Relaxed structures: WCrNi6

In WCrNi6, every Ni atom was replaced by Co, Pd or Pt. Each began in the structure of WCrNi6, and the atoms and the lattice relaxed within its symmetry.

WCrNi6 (Pmm2), spin-polarized, relaxed in r2SCAN:
{"group": "Pmm2", "cell": {"a": 4.125, "b": 4.994, "c": 4.382}, "sites": [["Cr", "1d", 0.5, 0.5, 0.3179], ["Ni", "1b", 0, 0.5, 0.996], ["Ni", "1c", 0.5, 0, 0.3319], ["Ni", "2g", 0, 0.2531, 0.499], ["Ni", "2h", 0.5, 0.2526, 0.8215], ["W", "1a", 0, 0, 0.0043]]}

WCrCo6 (Pmm2), spin-polarized, relaxed in PBEsol (doubtful):
{"group": "Pmm2", "cell": {"a": 3.971, "b": 4.999, "c": 4.328}, "sites": [["Co", "1b", 0, 0.5, 0.9936], ["Co", "1c", 0.5, 0, 0.3471], ["Co", "2g", 0, 0.2569, 0.4916], ["Co", "2h", 0.5, 0.2601, 0.8244], ["Cr", "1d", 0.5, 0.5, 0.3231], ["W", "1a", 0, 0, 0.9953]]}

WCrPd6 (Pmm2), spin-polarized, relaxed in PBEsol:
{"group": "Pmm2", "cell": {"a": 4.45, "b": 5.432, "c": 4.759}, "sites": [["Cr", "1d", 0.5, 0.5, 0.3248], ["Pd", "1b", 0, 0.5, 0.0042], ["Pd", "1c", 0.5, 0, 0.3172], ["Pd", "2g", 0, 0.2489, 0.4955], ["Pd", "2h", 0.5, 0.25, 0.8268], ["W", "1a", 0, 0, 0.0005]]}

WCrPt6 (Pmm2), spin-polarized, relaxed in PBEsol:
{"group": "Pmm2", "cell": {"a": 4.491, "b": 5.479, "c": 4.789}, "sites": [["Cr", "1d", 0.5, 0.5, 0.3265], ["Pt", "1b", 0, 0.5, 0.0065], ["Pt", "1c", 0.5, 0, 0.3163], ["Pt", "2g", 0, 0.2502, 0.4952], ["Pt", "2h", 0.5, 0.2514, 0.8261], ["W", "1a", 0, 0, 0.9992]]}

WCrPd6 (Pmm2), held on the lattice of WCrNi6, spin-polarized, relaxed in r2SCAN:
{"group": "Pmm2", "cell": {"a": 4.125, "b": 4.995, "c": 4.382}, "sites": [["Cr", "1d", 0.5, 0.5, 0.3238], ["Pd", "1b", 0, 0.5, 0.0049], ["Pd", "1c", 0.5, 0, 0.3225], ["Pd", "2g", 0, 0.2518, 0.4962], ["Pd", "2h", 0.5, 0.2529, 0.8245], ["W", "1a", 0, 0, 0.9986]]}

WCrPd6 (Pmm2), held on the lattice of WCrNi6, spin-polarized, relaxed in PBEsol:
{"group": "Pmm2", "cell": {"a": 4.107, "b": 4.947, "c": 4.349}, "sites": [["Cr", "1d", 0.5, 0.5, 0.3224], ["Pd", "1b", 0, 0.5, 0.0077], ["Pd", "1c", 0.5, 0, 0.3222], ["Pd", "2g", 0, 0.2529, 0.4968], ["Pd", "2h", 0.5, 0.2539, 0.8235], ["W", "1a", 0, 0, 0.9982]]}
